Relaxed surfaces of BeZnSn2As4 (I-4)

Miller indices refer to the conventional cell with roughly a = 5.8 Å, c = 11.7 Å. A slab's termination, or an adsorbate's site, needn't be the most stable one. Unless it was free, the lattice is the bulk crystal's, which may come from another functional.

A (211) slab (20 As, 5 Be, 10 Sn and 5 Zn atoms), relaxed in r2SCAN with the first 15 atoms held:
40
Lattice="7.0571 0 0 0.0783 10.7453 0 0 0 26.6874" pbc="T T F"
As 2.556 2.149 11.245
Sn 3.607 8.454 11.518
As 1.155 9.185 12.042
Sn 2.405 4.617 12.144
As 7.045 5.614 12.443
Zn 1.202 0.781 12.769
As 5.92 1.521 12.844
Be 0.078 7.69 13.394
As 4.96 8.294 13.747
Sn 5.933 3.853 14.02
As 3.481 4.584 14.544
Sn 4.731 0.017 14.645
As 2.315 1.014 14.945
Zn 3.607 6.926 15.271
As 1.267 7.666 15.346
Sn 4.961 4.079 7.252
As 2.285 4.119 7.356
As 1.02 0.011 7.692
As 7.082 6.744 8.396
Zn 3.221 10.32 8.471
Be 1.975 5.819 8.77
Sn 1.228 2.365 8.961
As 5.803 2.992 9.531
Sn 0.186 9.052 9.549
As 4.901 10.227 10.072
Zn 6.034 5.395 10.17
As 3.606 6.119 10.329
Be 4.721 1.612 10.921
Be 2.465 3.075 15.967
As 0.25 3.647 16.324
Sn 1.281 9.958 16.594
Sn 0.263 6.16 17.141
As 5.814 10.741 17.107
Zn 5.495 2.444 17.409
As 4.927 7.089 17.419
Be 4.443 9.142 17.917
As 3.277 2.903 18.168
Sn 3.378 5.406 18.519
As 2.45 9.327 18.889
As 1.535 7.062 19.364

A (100) slab (16 As, 4 Be, 8 Sn and 4 Zn atoms), relaxed in r2SCAN:
32
Lattice="5.73 0 0 0 11.5561 0 0 0 26.1754" pbc="T T F"
As 0.597 1.1 7.249
As 4.641 10.82 7.203
Sn 2.687 0.178 8.822
Sn 5.199 3.099 8.811
Zn 5.333 9.201 8.884
Be 3.442 5.091 9.313
As 4.36 7.084 9.862
As 1.593 4.191 10.072
As 1.258 10.132 10.359
As 4.276 1.386 10.567
Sn 0.144 5.728 11.629
Sn 2.94 8.572 11.589
Be 5.657 11.514 11.659
Zn 2.79 2.847 11.757
As 1.249 1.343 12.902
As 4.486 10.153 13.027
As 4.109 4.375 13.149
As 1.616 7.121 13.273
Zn 0.075 8.625 14.419
Be 2.938 5.736 14.516
Sn 2.721 11.506 14.547
Sn 5.655 2.794 14.587
As 4.319 7.164 15.609
As 1.607 4.354 15.817
As 1.272 9.969 16.104
As 4.235 1.306 16.313
Be 5.153 10.869 16.862
Zn 3.262 3.423 17.291
Sn 0.178 5.956 17.354
Sn 3.396 8.877 17.365
As 2.268 6.878 18.926
As 3.953 5.042 18.972

A (211) slab (40 As, 10 Be, 20 Sn and 10 Zn atoms), relaxed in r2SCAN with the first 30 atoms held:
80
Lattice="10.7456 0 0 -0.1029 14.1137 0 0 0 26.7888" pbc="T T F"
As 2.116 4.517 11.245
As 2.065 11.574 11.245
Sn 8.428 3.512 11.518
Sn 8.377 10.569 11.518
As 9.141 5.969 12.042
As 9.09 13.026 12.042
Sn 4.583 4.686 12.144
Sn 4.532 11.743 12.144
As 5.614 0.052 12.443
As 5.562 7.109 12.443
As 1.513 1.148 12.844
Zn 0.738 5.86 12.769
As 1.461 8.205 12.844
Zn 0.687 12.917 12.769
Be 7.639 7.035 13.394
Be 7.587 14.091 13.394
As 8.279 2.157 13.747
As 8.227 9.214 13.747
Sn 3.845 1.152 14.02
Sn 3.794 8.209 14.02
As 4.558 3.61 14.544
As 4.507 10.666 14.544
Sn 0 2.326 14.645
Sn -0.051 9.383 14.645
As 0.979 4.75 14.945
As 0.928 11.807 14.945
Zn 6.901 3.501 15.271
As 7.624 5.845 15.346
Zn 6.849 10.557 15.271
As 7.572 12.902 15.346
Sn 3.992 9.233 7.253
As 4.054 11.889 7.404
As 10.624 5.978 7.66
As -0.055 13.11 7.703
As 3.73 3.73 7.851
Zn 10.25 3.835 8.424
As 6.465 6.813 8.405
As 6.7 14.086 8.383
Zn 10.294 10.979 8.502
Be 5.547 4.793 8.829
Be 5.785 12.151 8.802
Sn 2.246 5.701 8.919
Sn 2.316 13.103 8.935
As 3.179 1.634 9.499
Sn 8.87 6.832 9.503
As 2.892 8.232 9.464
Sn 8.975 13.983 9.556
As 10.069 9.221 10.018
Zn 5.459 1.005 10.145
As 10.229 2.221 10.09
Zn 5.283 8.066 10.157
As 6.033 10.505 10.34
As 6.106 3.385 10.429
Be 1.63 2.373 10.932
Be 1.482 9.347 10.856
Be 3.035 4.634 15.967
Be 2.997 11.691 15.974
As 3.596 13.913 16.346
As 3.668 6.815 16.359
Sn 9.941 5.913 16.467
Sn 9.858 12.854 16.577
As 10.716 1.252 17.076
As -0.037 8.395 17.127
Sn 6.135 14.028 17.155
Sn 6.19 6.725 17.289
Zn 2.372 1.528 17.444
Zn 2.436 8.613 17.448
As 7.016 9.193 17.398
As 6.939 2.378 17.505
Be 9.067 2.539 17.815
Be 9.044 9.732 17.927
As 3.058 3.733 18.098
As 2.848 10.852 18.163
Sn 5.363 10.788 18.477
As 9.451 4.54 18.697
As 9.245 11.728 18.89
Sn 1.368 5.465 19.199
As 6.975 12.644 19.347
As 7.292 5.612 19.48
Sn 5.537 3.403 19.551

A (110) slab (12 As, 3 Be, 6 Sn and 3 Zn atoms), relaxed in r2SCAN with the first 8 atoms held:
24
Lattice="7.0571 0 0 -2.4046 6.6348 0 0 0 24.7172" pbc="T T F"
As 2.477 5.942 11.192
Be 0 0 11.29
Sn 2.326 3.317 11.29
As -0.09 2.281 11.388
As -1.328 5.76 13.106
Sn 3.529 0 13.316
Zn -1.202 3.317 13.316
As 3.515 2.604 13.525
As 0.056 2.676 7.04
As 2.114 5.665 6.969
Sn 6.695 0.152 7.655
Be 2.045 3.568 7.731
As 3.396 2.418 9.064
Zn 1.232 6.586 9.127
Sn 5.841 3.333 9.242
As -1.137 5.931 9.494
As 0.201 2.617 15.266
Sn 4.644 6.633 15.349
Be 2.396 3.297 15.411
As 2.237 5.586 15.448
Zn 3.217 0.256 16.897
Sn 5.504 3.485 16.948
As 3.208 2.587 17.447
As -1.319 5.96 17.636

A (101) slab (24 As, 6 Be, 12 Sn and 6 Zn atoms), relaxed in r2SCAN with the first 22 atoms held:
48
Lattice="7.0571 0 0 -2.4046 10.4731 0 0 0 29.6807" pbc="T T F"
As 3.542 2.891 11.588
As -1.189 8.127 11.588
Zn 1.202 2.601 12.274
Zn 3.529 7.837 12.274
As 0.09 4.749 12.693
As 2.416 9.985 12.693
Sn 4.731 4.168 13.557
Sn 0 9.405 13.557
As 1.328 1.216 14.297
As 3.655 6.452 14.297
Sn 5.933 0.499 14.84
Sn 1.202 5.736 14.84
As 4.58 2.582 15.65
As -0.151 7.818 15.65
Be 2.405 2.067 16.124
Be 4.731 7.303 16.124
As 1.216 3.924 16.722
As 3.542 9.161 16.722
Zn 5.933 3.634 17.407
Zn 1.202 8.871 17.407
As 2.494 0.546 17.827
As 4.821 5.782 17.827
As 2.328 3.962 7.47
As 5.237 7.769 7.869
Zn 3.292 1.906 8
Sn -0.232 3.245 8.107
Sn 2.386 8.019 8.126
As -1.244 5.719 9.212
As 1.44 10.447 9.199
Sn -1.131 9.791 9.597
Sn 3.397 4.764 9.749
As -0.083 1.562 10.346
As 2.093 6.856 10.525
Be 4.825 1.047 10.985
Be -0.022 6.319 11.044
Sn -2.32 10.446 18.642
Sn 2.431 5.164 18.722
As 6.028 2.21 19.417
As 1.261 7.437 19.429
Sn 3.542 1.574 20.054
Sn -1.169 6.595 20.055
As 4.505 8.786 20.726
Be 0.087 3.53 20.811
As 2.392 3.774 20.947
Be 2.247 8.762 20.897
Zn -0.687 9.723 21.768
As 5.749 4.808 21.878
As 1.47 10.43 22.121

A (112) slab (16 As, 4 Be, 8 Sn and 4 Zn atoms), relaxed in r2SCAN with the first 16 atoms held:
32
Lattice="7.0571 0 0 0 8.1034 0 0 0 25.2683" pbc="T T F"
As 2.416 3.954 10.457
As 5.981 6.287 10.619
As 2.175 0.098 10.801
As 5.868 1.816 10.78
Be 0 0 11.494
Zn 3.529 2.026 11.494
Sn 0 4.052 11.494
Sn 3.529 6.078 11.494
As 0.09 8.005 13.775
As 3.655 2.236 13.936
As 6.906 4.15 14.118
As 3.542 5.868 14.097
Sn 4.731 0 14.811
Sn 1.202 2.026 14.811
Be 4.731 4.052 14.811
Zn 1.202 6.078 14.811
As 3.778 0.149 6.851
As 0.358 2.246 7.064
Zn 4.687 6.277 7.813
Be 1.208 4.017 8.081
As 3.436 4.17 8.133
Sn 1.55 0.16 8.232
Sn 5.094 2 8.231
As 0.001 6.01 8.245
As 4.938 4.117 17.023
As 1.383 6.176 17.237
As 4.677 0.004 17.425
As 1.337 1.889 17.42
Zn 5.977 2.031 17.518
Be 2.452 8.063 17.502
Sn 2.637 4.087 18.408
Sn 6.071 6.045 18.511

A (121) slab (20 As, 5 Be, 10 Sn and 5 Zn atoms), relaxed in r2SCAN with the first 15 atoms held:
40
Lattice="7.0571 0 0 -0.0783 10.7453 0 0 0 26.645" pbc="T T F"
As 4.502 5.279 11.204
Be 2.326 4.6 11.374
As 3.576 9.326 11.864
Sn 1.124 8.437 12
As 2.416 2.45 12.144
Sn 0 1.528 12.625
As 1.137 5.946 12.787
Zn 5.855 5.364 13.251
As 6.828 9.879 13.706
Be 4.652 9.201 13.876
As 5.981 3.181 14.366
Sn 3.529 2.292 14.501
As 4.742 7.051 14.645
Sn 2.326 6.128 15.127
As 3.464 10.547 15.289
As 4.428 4.598 7.238
As 3.785 6.979 7.583
Sn 2.483 3.055 8.175
As 2.355 0.528 8.347
Zn 1.594 6.995 8.6
Be 0.398 0.151 9.282
As 1.078 4.781 9.432
Sn 5.728 3.828 9.483
As 0.074 8.643 9.571
Sn 4.652 7.628 10.049
As 5.83 1.316 10.241
Zn 3.427 0.736 10.651
Zn 1.123 10.068 15.766
As 2.162 3.743 16.24
Be 6.984 3.038 16.409
As 1.096 7.792 16.736
Sn 5.739 6.71 17.11
As 0.051 0.892 17.215
Sn 4.66 0.028 17.686
Zn 3.886 3.416 17.996
As 6.097 4.325 18.049
Be 2.756 7.954 18.039
As 4.641 8.367 18.879
As 3.534 1.538 19.5
Sn 0.891 1.785 19.574

A (102) slab (24 As, 6 Be, 12 Sn and 6 Zn atoms), relaxed in r2SCAN with the first 16 atoms held:
48
Lattice="5.73 0 0 0 16.2749 0 0 0 24.7607" pbc="T T F"
As 1.354 0.127 11.209
Zn 2.865 2.051 11.406
As 1.65 4.185 11.393
Be 2.865 6.12 11.406
Sn 2.865 10.189 11.406
Sn 2.865 14.258 11.406
As 1.511 7.958 11.518
As 1.215 12.211 11.505
As 4.219 6.247 13.243
Sn 0 0.034 13.441
Sn 0 4.103 13.441
Zn 0 8.171 13.441
As 4.515 10.305 13.428
Be 0 12.24 13.441
As 4.08 2.056 13.54
As 4.376 14.078 13.552
As 1.314 4.143 7.032
As 1.386 8.298 7.081
As 1.349 11.898 7.13
As 1.064 16.206 7.275
Zn 2.462 6.238 7.702
Sn 2.52 1.993 7.812
Be 2.492 10.094 7.811
Sn 2.468 14.054 7.766
As 4.241 10.299 9.182
Sn 0.017 4.141 9.337
Sn 0.065 8.171 9.287
Zn 0.08 12.198 9.271
As 4.52 14.325 9.348
Be -0.001 16.251 9.357
As 4.453 1.846 9.506
As 4.102 6.15 9.476
As 1.429 12.37 15.25
As 1.673 0.165 15.488
Be 2.905 2.111 15.528
Sn 2.855 10.158 15.47
As 1.512 3.909 15.604
Sn 2.937 6.124 15.574
As 1.233 8.123 15.552
Zn 2.917 14.312 15.553
Be 5.355 8.161 17.046
Sn 5.33 0.223 17.077
Zn 5.316 4.188 17.087
Sn 5.371 12.208 17.087
As 3.925 2.235 17.608
As 4.347 6.313 17.713
As 4.204 10.001 17.747
As 4.09 14.317 17.815

A (114) slab (20 As, 5 Be, 10 Sn and 5 Zn atoms), relaxed in r2SCAN with the first 12 atoms held:
40
Lattice="8.1034 0 0 4.0517 9.9524 0 0 0 26.0485" pbc="T T F"
As 5.868 2.687 11.845
Zn 2.026 0.083 11.852
Sn 6.078 0.083 11.852
As 2.236 2.527 11.959
As 8.202 6.033 12.856
Be 4.052 3.41 13.028
Sn 8.103 3.41 13.028
As 3.954 5.692 13.1
Sn 6.078 6.737 14.204
Zn 10.129 6.737 14.204
As 5.868 9.34 14.197
As 10.339 9.181 14.311
As 5.944 9.636 7.02
Sn 4.908 7.135 7.21
As 8.5 1.526 7.542
As 10.221 7.913 7.579
As 4.354 2.536 7.93
Be 3.874 9.489 8.437
Sn 8.314 9.87 8.378
Sn 2.071 3.023 9.234
As 6.2 5.984 9.422
As 9.925 6.115 9.394
Zn 5.649 3.615 9.62
Be 8.033 6.734 10.646
As 4.158 9.288 10.588
Sn 4.042 6.697 10.731
As 7.99 8.974 10.81
As 3.933 2.727 15.211
Sn 4.076 0.104 15.419
Be 8.071 0.11 15.399
As 8.078 2.41 15.477
Zn 6.023 3.511 16.035
As 9.808 5.865 16.553
As 6.165 5.889 16.742
Sn 2.02 3.184 17.063
Sn 3.841 7.137 17.215
Be 8.043 7.11 17.186
As 11.838 9.613 17.71
As 8.326 9.181 17.884
Zn 6.047 9.514 17.907
